Relaxed structures: In0.625Ga0.375As0.5625P0.4375/In0.3125Al0.6875As on InP(001)

Each layer is strained to the substrate's lattice, and an alloy is one quasirandom cell.

A superlattice of the two layers (Al15As36Ga9In24P12), relaxed in r2SCAN:
96
Lattice="8.3226 0 0 0 8.3226 0 0 0 34.429" pbc="T T T"
In 8.29 8.312 0.721
In 4.205 8.313 0.816
In 0.005 4.156 0.874
In 4.164 4.153 0.931
As 2.054 0.065 2.277
P 6.28 8.318 2.292
P 2.06 4.077 2.381
P 6.269 4.163 2.4
Ga 6.297 2.035 3.61
Ga 6.3 6.286 3.626
Ga 2.023 2.079 3.669
In 2.032 6.231 3.751
As 4.18 1.998 4.95
P 8.299 1.994 4.954
As 4.306 6.323 5.064
P 8.178 6.328 5.079
Ga 8.271 0.037 6.349
Ga 4.207 0.031 6.427
In 8.232 4.122 6.409
In 4.251 4.127 6.488
As 2.058 8.314 7.691
As 6.262 0.1 7.827
As 2.056 4.18 7.884
P 6.269 4.065 8.009
In 2.071 2.031 9.339
Ga 6.255 2.09 9.297
In 6.286 6.242 9.353
In 2.026 6.303 9.391
As 4.288 2.066 10.752
As 8.198 2.054 10.772
As 4.171 6.252 10.889
P 8.303 6.261 10.902
In 8.277 4.154 12.334
In 4.264 0.044 12.4
In 8.225 0 12.383
In 4.209 4.111 12.389
As 2.082 0.127 13.825
P 2.062 4.039 13.765
P 6.265 4.165 13.913
P 6.245 0.001 13.996
In 2.062 6.184 15.148
Ga 6.283 2.113 15.217
Ga 2.036 2.154 15.204
Ga 6.268 6.216 15.223
P 0.004 2.104 16.493
P 8.249 6.232 16.528
As 4.154 2.198 16.565
As 4.232 6.137 16.621
In 0.011 0.01 17.964
In 4.143 0.018 18.038
In 0 4.164 18.001
Al 4.16 4.16 18.066
As 2.159 4.159 19.537
As 6.16 4.235 19.477
As 6.261 8.25 19.535
As 2.056 0.007 19.615
Al 2.084 2.097 20.945
Al 2.085 6.23 20.927
Al 6.236 6.231 20.9
In 6.239 2.096 20.976
As 4.178 6.244 22.283
As 8.304 6.23 22.28
As 0.105 2.089 22.417
As 4.055 2.08 22.418
Al 4.162 4.196 23.69
Al 8.319 4.195 23.7
Al 4.161 8.289 23.694
Al 8.321 8.286 23.703
As 2.083 4.275 25.005
As 2.092 8.213 25.026
As 6.226 0.001 25.087
As 6.237 4.161 25.067
In 2.099 2.093 26.463
Al 6.224 2.093 26.466
Al 2.096 6.232 26.457
Al 6.224 6.229 26.451
As 0.009 6.246 27.749
As 4.149 6.149 27.832
As 8.223 2.072 27.878
As 4.262 2.171 27.957
In 0.014 4.202 29.375
Al 4.159 4.201 29.354
In 0.007 8.275 29.397
In 4.159 8.281 29.379
As 6.138 4.298 30.793
As 2.193 4.167 30.87
As 6.237 8.194 30.938
As 2.091 8.317 30.993
In 6.217 2.129 32.249
Al 2.11 2.11 32.287
Al 2.11 6.209 32.302
Al 6.216 6.197 32.33
As 0.005 6.179 33.624
As 0.085 2.128 33.663
As 4.081 2.107 33.74
As 4.159 6.199 33.702
